Relaxed surfaces of ScCNi2B2 (I4/mmm)

Miller indices refer to the conventional cell with roughly a = 3.3 Å, c = 10.6 Å. A slab's termination, or an adsorbate's site, needn't be the most stable one. Unless it was free, the lattice is the bulk crystal's, which may come from another functional.

A (112) slab (10 B, 5 C, 10 Ni and 5 Sc atoms), relaxed in r2SCAN:
30
Lattice="4.7553 0 0 0 5.8129 0 0 0 24.7889" pbc="T T F"
B 0 3.493 7.628
C 0 4.888 8.004
Ni 1.206 2.035 8.067
Ni 3.55 2.035 8.067
Sc 2.378 4.762 8.185
B 0 0.462 8.537
B 2.378 2.544 9.571
Ni 1.189 0.939 10.193
Ni 3.566 0.939 10.193
Sc 0 3.836 10.277
C 2.378 3.857 10.279
B 2.378 5.234 10.837
B 0 1.548 11.747
C 0 2.895 12.394
Sc 2.378 2.895 12.394
Ni 1.185 5.802 12.394
Ni 3.57 5.802 12.394
B 0 4.243 13.042
B 2.378 0.557 13.952
C 2.378 1.934 14.51
Sc 0 1.955 14.512
Ni 1.189 4.852 14.596
Ni 3.566 4.852 14.596
B 2.378 3.246 15.218
B 0 5.329 16.251
Sc 2.378 1.028 16.604
Ni 1.206 3.756 16.722
Ni 3.55 3.756 16.722
C 0 0.903 16.785
B 0 2.298 17.161

A (110) slab (20 B, 10 C, 20 Ni and 10 Sc atoms), relaxed in r2SCAN:
60
Lattice="4.7553 0 0 0 10.6088 0 0 0 26.7882" pbc="T T F"
Ni 1.189 7.957 7.508
Ni 3.566 7.957 7.508
C 2.378 0.007 8.544
C 0 5.297 8.544
B 0 6.779 8.597
B 2.378 9.134 8.597
B 2.378 1.413 8.833
B 0 3.891 8.833
Sc 2.378 5.41 8.773
Sc 0 10.503 8.773
Ni 1.189 2.652 9.737
Ni 3.566 2.652 9.737
Ni 1.189 7.957 9.852
Ni 3.566 7.957 9.852
B 0 1.485 10.934
B 2.378 3.82 10.934
C 0 0.002 11.037
C 2.378 5.303 11.037
Sc 0 5.378 11.043
B 2.378 6.793 11.042
B 0 9.121 11.042
Sc 2.378 10.535 11.043
Ni 1.189 2.652 12.162
Ni 3.566 2.652 12.162
Ni 1.189 7.957 12.246
Ni 3.566 7.957 12.246
B 2.378 1.479 13.346
B 0 3.825 13.346
Sc 0 0 13.394
C 2.378 0 13.394
C 0 5.304 13.394
Sc 2.378 5.304 13.394
B 0 6.784 13.442
B 2.378 9.13 13.442
Ni 1.189 2.652 14.542
Ni 3.566 2.652 14.542
Ni 1.189 7.957 14.626
Ni 3.566 7.957 14.626
Sc 2.378 0.074 15.745
B 0 1.488 15.747
B 2.378 3.816 15.747
Sc 0 5.231 15.745
C 2.378 5.306 15.751
C 0 10.607 15.751
B 2.378 6.789 15.854
B 0 9.124 15.854
Ni 1.189 2.652 16.936
Ni 3.566 2.652 16.936
Ni 1.189 7.957 17.052
Ni 3.566 7.957 17.052
Sc 0 0.105 18.015
Sc 2.378 5.199 18.015
B 0 6.718 17.955
B 2.378 9.195 17.955
B 2.378 1.474 18.191
B 0 3.83 18.191
C 0 5.312 18.244
C 2.378 10.601 18.244
Ni 1.189 2.652 19.28
Ni 3.566 2.652 19.28

A (101) slab (20 B, 10 C, 20 Ni and 10 Sc atoms), relaxed in r2SCAN:
60
Lattice="5.8129 0 0 1.945 6.4376 0 0 0 30.9267" pbc="T T F"
Sc 5.778 0.024 7.807
Ni 3.022 0.792 8.266
Ni 4.083 4.063 8.336
B 4.457 2.06 8.594
B 5.553 5.434 8.651
C 5.808 1.761 9.104
C 6.866 4.962 9.119
B 1.386 1.361 9.415
B 2.434 4.513 9.441
Ni 2.924 2.606 9.819
Ni 3.891 5.87 9.838
Sc 5.814 3.519 10.607
Sc 4.823 0.298 10.768
Ni 1.919 1.18 11.443
Ni 2.906 4.386 11.443
B 3.468 2.462 11.786
B 4.451 5.678 11.786
C 4.813 2.07 12.278
C 5.786 5.266 12.289
B 6.175 1.648 12.694
B 7.154 4.863 12.699
Ni 2.884 6.153 13.049
Ni 1.914 2.935 13.053
Sc 3.844 0.595 13.882
Sc 4.84 3.805 13.861
Ni 0.965 1.465 14.66
Ni 1.941 4.683 14.665
B 2.514 2.749 15.014
B 3.492 5.974 15.003
C 3.868 2.344 15.463
C 4.84 5.563 15.463
B 5.222 1.939 15.912
B 6.189 5.151 15.924
Ni 5.795 0.005 16.261
Ni 6.771 3.223 16.266
Sc 3.891 4.093 17.044
Sc 2.895 0.883 17.066
Ni 5.822 1.753 17.874
Ni 6.796 4.973 17.877
B 1.561 3.04 18.233
B 2.526 6.262 18.228
C 2.923 2.618 18.649
C 3.894 5.859 18.638
B 4.268 2.226 19.141
B 5.23 5.447 19.141
Ni 4.83 0.302 19.483
Ni 5.817 3.508 19.484
Sc 2.912 4.39 20.159
Sc 1.922 1.169 20.32
Ni 4.812 2.082 21.108
Ni 5.79 5.256 21.089
B 5.301 0.175 21.486
B 6.35 3.327 21.511
C 1.928 2.927 21.823
C 2.815 6.163 21.808
B 3.279 2.628 22.333
B 4.128 5.692 22.276
Ni 3.653 0.625 22.591
Ni 4.714 3.896 22.661
Sc 1.957 4.664 23.12

A (213) slab (32 B, 16 C, 32 Ni and 16 Sc atoms), relaxed in r2SCAN:
96
Lattice="5.8129 0 0 1.945 14.9112 0 0 0 25.9706" pbc="T T F"
Sc 5.802 0.29 7.727
B 4.471 2.41 7.749
B 5.582 10.01 7.76
Ni 3.053 1.125 7.889
Ni 4.163 8.632 7.961
C 6.96 9.838 8.09
C 5.868 2.402 8.173
Ni 3.011 3.437 8.533
Ni 4.046 10.951 8.46
B 1.454 2.168 8.643
B 2.515 9.595 8.602
B 5.478 14.455 8.89
Sc 5.736 4.526 9
B 4.428 6.941 9.03
Sc 6.807 11.943 9.006
Ni 3.967 13.195 9.124
Ni 2.969 5.662 9.232
C 5.791 6.755 9.533
C 6.799 14.251 9.528
Ni 1.902 0.54 9.85
Ni 2.871 7.968 9.841
B 2.374 14.102 10.048
B 1.357 6.617 10.051
Sc 5.825 9.014 10.127
B 4.524 11.599 10.244
Sc 4.772 1.656 10.336
B 3.513 4.111 10.327
Ni 2.941 10.264 10.52
Ni 1.919 2.801 10.576
C 5.825 11.374 10.941
C 4.824 3.897 11.009
Ni 2.938 12.526 11.21
Ni 1.909 5.056 11.276
B 6.203 3.737 11.539
B 7.201 11.196 11.47
Sc 5.769 13.663 11.591
B 2.494 1.193 11.688
Sc 4.832 6.183 11.659
B 3.491 8.643 11.65
Ni 1.929 7.325 11.933
Ni 2.886 14.787 11.935
C 3.833 1.006 12.323
C 4.841 8.452 12.252
Ni 1.937 9.603 12.594
Ni 0.939 2.136 12.668
B 5.197 0.823 12.899
B 6.188 8.283 12.861
Sc 4.864 10.724 12.922
Sc 3.844 3.305 13.048
B 2.52 5.746 13.11
B 3.512 13.206 13.071
Ni 1.957 11.893 13.303
Ni 0.959 4.426 13.376
C 4.875 13.023 13.648
C 3.867 5.577 13.718
Ni 0.967 6.704 14.037
Ni 1.955 14.154 14.035
B 5.217 5.386 14.321
Sc 3.877 7.846 14.311
B 6.214 12.836 14.282
Sc 2.939 0.366 14.379
B 2.505 10.292 14.432
B 1.507 2.832 14.5
Ni 6.799 8.973 14.694
Ni 5.77 1.503 14.761
C 2.883 2.655 15.03
C 3.884 10.132 14.962
Ni 6.789 11.228 15.395
Ni 5.768 3.765 15.451
B 5.195 9.918 15.644
Sc 3.937 12.373 15.635
B 4.184 2.43 15.727
Sc 2.883 5.015 15.843
B 1.538 7.412 15.92
B 2.466 14.838 15.923
Ni 5.837 6.061 16.13
Ni 6.806 13.489 16.121
C 2.918 7.274 16.437
C 3.854 14.689 16.442
Ni 5.739 8.367 16.739
Ni 4.741 0.834 16.847
B 4.281 7.088 16.94
Sc 1.901 2.086 16.965
Sc 2.973 9.503 16.97
B 5.175 14.486 17.081
B 7.254 11.861 17.328
B 6.193 4.434 17.368
Ni 5.697 10.592 17.438
Ni 4.662 3.078 17.511
C 2.84 11.627 17.798
C 1.748 4.191 17.881
Ni 4.545 5.397 18.009
Ni 5.655 12.904 18.081
B 3.126 4.019 18.211
B 4.237 11.619 18.222
Sc 2.906 13.739 18.244
